Relaxed structures: Cmce BaSiN2(010) on Fdd2 Au2O3(010)

2 cells of BaSiN2(010) on 4 of Au2O3(010), with [100] along [101]; the film is strained by +0.5% and −4.8% in the plane and +2.6% along its normal. The learned potential PET-MAD placed the film on the substrate, for up to three pairs of terminations. DFT then relaxed up to 6 Å on each side of the interface, with the rest of the substrate held and the rest of the film rigid, and the same atoms of each slab alone.

The interface (56 Au, 32 Ba, 64 N, 84 O and 32 Si atoms), relaxed in r2SCAN+rVV10:
268
Lattice="1.9234 5.271 0 -13.4638 5.271 0 0 0 60.48" pbc="T T F"
O -4.677 2.662 7.694
O -0.831 2.662 7.694
O -10.448 7.933 7.694
O -6.601 7.933 7.694
Au -3.284 1.391 8.209
Au -12.901 6.662 8.209
Au -9.054 6.662 8.209
Au -5.207 6.662 8.209
O -11.544 5.267 8.475
O -7.698 5.267 8.475
O -3.851 5.267 8.475
O -0.004 5.267 8.475
Au -8.853 3.848 9.213
Au -5.006 3.848 9.213
Au -1.159 3.848 9.213
Au -10.776 9.119 9.213
O -2.52 2.453 9.835
O -12.137 7.724 9.835
O -8.29 7.724 9.835
O -4.443 7.724 9.835
O -9.161 5.088 10.849
O -5.314 5.088 10.849
O -1.467 5.088 10.849
O -11.084 10.359 10.849
Au -1.972 1.235 11.333
Au -11.588 6.506 11.333
Au -7.742 6.506 11.333
Au -3.895 6.506 11.333
O -4.562 2.629 11.921
O -0.716 2.629 11.921
O -10.333 7.9 11.921
O -6.486 7.9 11.921
Au -9.643 4.037 12.494
Au -5.796 4.037 12.494
Au -1.949 4.037 12.494
Au -11.566 9.308 12.494
O -11.059 5.463 12.969
O -7.212 5.463 12.969
O -3.365 5.463 12.969
O 0.482 5.463 12.969
O -6.25 2.827 14.068
O -2.403 2.827 14.068
O -12.02 8.098 14.068
O -8.173 8.098 14.068
Au -0.983 1.401 14.539
Au -10.6 6.672 14.539
Au -6.753 6.672 14.539
Au -2.907 6.672 14.539
O -13.203 5.271 15.127
O -9.357 5.271 15.127
O -5.51 5.271 15.127
O -1.663 5.271 15.127
Au -6.753 3.87 15.714
Au -2.907 3.87 15.714
Au 0.94 3.87 15.714
Au -8.677 9.141 15.714
O -4.327 2.444 16.185
O -0.48 2.444 16.185
O -10.097 7.715 16.185
O -6.25 7.715 16.185
O -11.059 5.079 17.284
O -7.212 5.079 17.284
O -3.365 5.079 17.284
O 0.482 5.079 17.284
Au -0.022 1.234 17.754
Au -9.639 6.505 17.754
Au -5.792 6.505 17.754
Au -1.945 6.505 17.754
O -6.471 2.635 18.342
O -2.625 2.635 18.342
O -12.242 7.907 18.342
O -8.395 7.907 18.342
Au -7.715 4.037 18.93
Au -3.868 4.037 18.93
Au -0.022 4.037 18.93
Au -9.639 9.307 18.93
O -12.982 5.463 19.4
O -9.135 5.463 19.4
O -5.288 5.463 19.4
O -1.441 5.463 19.4
O -4.327 2.827 20.499
O -0.48 2.827 20.499
O -10.097 8.098 20.499
O -6.25 8.098 20.499
Au -2.907 1.401 20.97
Au -12.524 6.672 20.97
Au -8.677 6.672 20.97
Au -4.83 6.672 20.97
O -11.28 5.271 21.557
O -7.433 5.271 21.557
O -3.586 5.271 21.557
O 0.26 5.271 21.557
Au -8.677 3.87 22.145
Au -4.83 3.87 22.145
Au -0.983 3.87 22.145
Au -10.6 9.141 22.145
O -2.403 2.444 22.616
O -12.02 7.715 22.616
O -8.173 7.715 22.616
O -4.327 7.715 22.616
O -9.135 5.079 23.714
O -5.288 5.079 23.714
O -1.441 5.079 23.714
O -11.059 10.35 23.714
Au -1.97 1.241 24.142
Au -11.582 6.502 24.194
Au -7.715 6.493 24.194
Au -3.864 6.503 24.194
O -4.532 2.63 24.721
O -0.751 2.651 24.734
O -10.366 7.909 24.793
O -6.504 7.915 24.785
Au -1.989 4.05 25.329
Au -11.614 9.307 25.344
Au -9.688 4.026 25.363
Au -5.761 4.004 25.361
O -11.118 5.439 25.833
O -7.203 5.44 25.84
O 0.409 5.471 25.755
O -3.314 5.489 25.873
O -6.191 2.704 26.836
O -2.585 2.901 26.805
O -8.315 8.04 26.835
O -12.186 8.088 26.87
Au -1.28 1.472 27.318
Au -6.937 6.693 27.449
Au -10.938 6.607 27.511
Au -2.88 6.689 27.494
O 1.683 5.262 28.005
Au 0.173 3.995 28.194
O -5.752 5.285 28.183
O -9.868 5.153 28.287
Au -7.084 3.843 28.555
O -1.65 5.291 28.603
Au -9.305 9.004 28.561
Au -3.181 3.951 28.789
O -0.971 2.523 28.936
O -4.556 2.55 29.094
O -10.69 7.691 29.109
O -6.585 7.796 29.055
Ba -2.566 1.4 30.799
Ba -5.547 5.972 30.776
Ba -9.202 4.329 30.98
Ba -12.328 8.252 31.043
N -4.018 3.671 32.049
N -0.147 0.563 32.129
N -6.861 3.281 32.103
N -1.202 4.107 32.111
N -7.914 6.736 32.131
N -3.09 6.314 32.213
N -9.779 8.943 32.205
N -10.768 6.312 32.27
Si -5.295 2.679 32.577
Si -2.773 4.687 32.594
Si -9.47 7.331 32.645
Si -12.047 5.271 32.656
Si -0.499 0.736 33.834
Si -7.169 3.455 33.825
Si -0.897 3.916 33.828
Si -7.564 6.604 33.837
N -5.589 2.871 34.332
N -2.476 4.486 34.35
N -0.679 2.33 34.434
N -12.401 5.404 34.401
N -9.127 7.213 34.395
N -7.381 5.024 34.469
N 0.258 4.968 34.537
N -6.396 7.66 34.517
Ba -3.311 1.856 35.123
Ba -10.025 4.52 35.13
Ba -4.752 5.506 35.126
Ba -11.507 8.097 35.131
Ba 0.086 0.555 37.06
Ba -6.646 3.19 37.06
Ba -1.427 4.164 37.061
Ba -8.159 6.8 37.061
N -3.077 6.316 37.797
N -9.809 8.951 37.797
N -2.217 1.498 37.902
N 0.873 3.216 37.899
N -4.034 3.678 37.882
N -8.949 4.133 37.902
N -5.859 5.851 37.899
N -10.766 6.314 37.882
Si -3.791 2.074 38.441
Si -10.523 4.71 38.441
Si -4.283 5.283 38.439
Si -11.015 7.918 38.439
Si -1.878 1.329 39.63
Si 0.536 3.39 39.63
Si -8.61 3.964 39.63
Si -6.196 6.026 39.63
N -3.452 1.903 40.17
N -10.184 4.539 40.17
N 0.289 4.994 40.186
N -4.622 5.451 40.168
N -6.442 7.63 40.186
N -11.354 8.087 40.168
N -0.672 2.361 40.275
N -7.404 4.996 40.275
Ba -5.755 2.846 41.01
Ba -2.318 4.514 41.008
Ba -12.487 5.481 41.01
Ba -9.05 7.149 41.008
Ba -2.389 1.528 42.897
Ba 1.048 3.19 42.896
Ba -9.121 4.164 42.897
Ba -5.684 5.826 42.896
N -4.038 3.68 43.633
N -10.77 6.316 43.633
N -0.088 0.58 43.735
N -6.82 3.216 43.735
N -1.256 4.133 43.737
N -3.073 6.314 43.718
N -7.987 6.769 43.737
N -9.805 8.949 43.718
Si -5.245 2.647 44.275
Si -2.829 4.71 44.277
Si -11.977 5.283 44.275
Si -9.561 7.345 44.277
Si -0.426 0.755 45.465
Si -7.158 3.39 45.465
Si -0.916 3.964 45.466
Si -7.648 6.6 45.466
N -0.672 2.359 46.022
N -5.584 2.816 46.004
N -2.49 4.539 46.006
N -7.404 4.994 46.022
N -12.315 5.451 46.004
N -9.222 7.174 46.006
N 0.29 4.996 46.111
N -6.442 7.632 46.111
Ba -3.28 1.878 46.844
Ba -10.011 4.514 46.844
Ba -4.794 5.481 46.846
Ba -11.525 8.117 46.846
Ba 0.073 0.555 48.732
Ba -6.659 3.19 48.732
Ba -1.409 4.172 48.734
Ba -8.141 6.808 48.734
N -3.075 6.317 49.416
N -9.806 8.953 49.416
N -4.034 3.679 49.506
N -10.766 6.314 49.506
N -2.228 1.504 49.578
N 0.889 3.215 49.578
N -8.961 4.139 49.578
N -5.843 5.851 49.578
Si -3.804 2.08 50.087
Si -10.536 4.716 50.087
Si -4.265 5.278 50.087
Si -10.997 7.914 50.087
Si -1.915 1.345 51.322
Si 0.575 3.372 51.322
Si -8.647 3.981 51.322
Si -6.157 6.008 51.322
N -3.508 1.925 51.829
N -10.24 4.561 51.829
N 0.291 4.994 51.818
N -4.566 5.427 51.829
N -6.441 7.629 51.818
N -11.297 8.063 51.829
N -0.671 2.36 51.914
N -7.403 4.995 51.914
Ba -5.865 2.89 52.699
Ba -2.204 4.459 52.703
Ba -12.597 5.525 52.699
Ba -8.936 7.094 52.703

The strained slab of Cmce BaSiN2(010) alone (32 Ba, 64 N and 32 Si atoms), relaxed in r2SCAN+rVV10:
128
Lattice="1.9234 5.271 0 -13.4638 5.271 0 0 0 34.56" pbc="T T F"
Ba -2.537 1.556 6.611
Ba 1.107 3.123 6.61
Ba -9.268 4.191 6.611
Ba -5.625 5.758 6.61
N -4.081 3.657 7.322
N -10.813 6.293 7.322
N -0.175 0.582 7.396
N -6.907 3.218 7.396
N -1.256 4.094 7.396
N -3.119 6.292 7.42
N -7.988 6.73 7.396
N -9.851 8.928 7.42
Si -5.325 2.642 7.905
Si -2.837 4.671 7.905
Si -12.057 5.277 7.905
Si -9.569 7.307 7.906
Si -0.479 0.737 9.137
Si -7.211 3.373 9.137
Si -0.952 3.94 9.137
Si -7.684 6.575 9.137
N -5.639 2.801 9.648
N -2.523 4.511 9.649
N -12.371 5.437 9.649
N -9.255 7.147 9.649
N -0.716 2.338 9.7
N -7.448 4.974 9.7
N 0.246 4.974 9.792
N -6.486 7.609 9.792
Ba -3.339 1.842 10.5
Ba -10.071 4.478 10.5
Ba -4.825 5.47 10.499
Ba -11.557 8.105 10.499
Ba 0.04 0.534 12.389
Ba -6.692 3.169 12.389
Ba -1.473 4.143 12.39
Ba -8.205 6.778 12.39
N -3.122 6.295 13.126
N -9.854 8.93 13.126
N -2.263 1.476 13.23
N 0.828 3.195 13.228
N -4.08 3.657 13.211
N -8.995 4.112 13.23
N -5.904 5.83 13.228
N -10.812 6.293 13.211
Si -3.837 2.053 13.77
Si -10.568 4.688 13.77
Si -4.328 5.261 13.768
Si -11.06 7.897 13.768
Si -1.923 1.308 14.959
Si 0.49 3.369 14.958
Si -8.655 3.943 14.959
Si -6.242 6.005 14.958
N -3.497 1.882 15.499
N -10.229 4.517 15.499
N 0.244 4.973 15.515
N -4.667 5.43 15.497
N -6.488 7.609 15.515
N -11.399 8.065 15.497
N -0.717 2.34 15.604
N -7.449 4.975 15.604
Ba -5.801 2.824 16.339
Ba -2.363 4.492 16.337
Ba -12.533 5.46 16.339
Ba -9.095 7.128 16.337
Ba -2.435 1.507 18.226
Ba 1.002 3.169 18.225
Ba -9.167 4.143 18.226
Ba -5.73 5.805 18.225
N -4.084 3.659 18.962
N -10.816 6.295 18.962
N -3.118 6.293 19.047
N -9.85 8.928 19.047
N -0.134 0.559 19.064
N -6.866 3.195 19.064
N -1.301 4.112 19.066
N -8.033 6.747 19.066
Si -5.29 2.626 19.604
Si -2.875 4.688 19.606
Si -12.022 5.261 19.604
Si -9.607 7.324 19.606
Si -0.472 0.734 20.794
Si -7.204 3.369 20.794
Si -0.962 3.943 20.795
Si -7.694 6.579 20.795
N -5.629 2.795 21.333
N -2.536 4.517 21.335
N -12.361 5.43 21.333
N -9.268 7.153 21.335
N -0.718 2.338 21.35
N -7.45 4.973 21.35
N 0.245 4.975 21.44
N -6.488 7.611 21.44
Ba -3.325 1.857 22.173
Ba -10.057 4.492 22.173
Ba -4.839 5.46 22.175
Ba -11.571 8.095 22.175
Ba 0.027 0.533 24.061
Ba -6.705 3.169 24.061
Ba -1.454 4.151 24.063
Ba -8.186 6.786 24.063
N -3.12 6.296 24.745
N -9.852 8.931 24.745
N -4.08 3.657 24.835
N -10.812 6.293 24.835
N -2.274 1.483 24.907
N 0.843 3.194 24.907
N -9.006 4.118 24.907
N -5.889 5.83 24.907
Si -3.85 2.059 25.415
Si -10.582 4.694 25.415
Si -4.31 5.257 25.416
Si -11.042 7.893 25.416
Si -1.961 1.324 26.65
Si 0.53 3.351 26.651
Si -8.693 3.959 26.65
Si -6.202 5.987 26.651
N 0.245 4.972 27.147
N -6.487 7.608 27.147
N -3.554 1.904 27.157
N -0.717 2.338 27.242
N -10.286 4.54 27.157
N -7.449 4.974 27.242
N -4.611 5.406 27.157
N -11.343 8.042 27.157
Ba -5.911 2.869 28.028
Ba -2.249 4.438 28.032
Ba -12.643 5.504 28.028
Ba -8.981 7.073 28.032
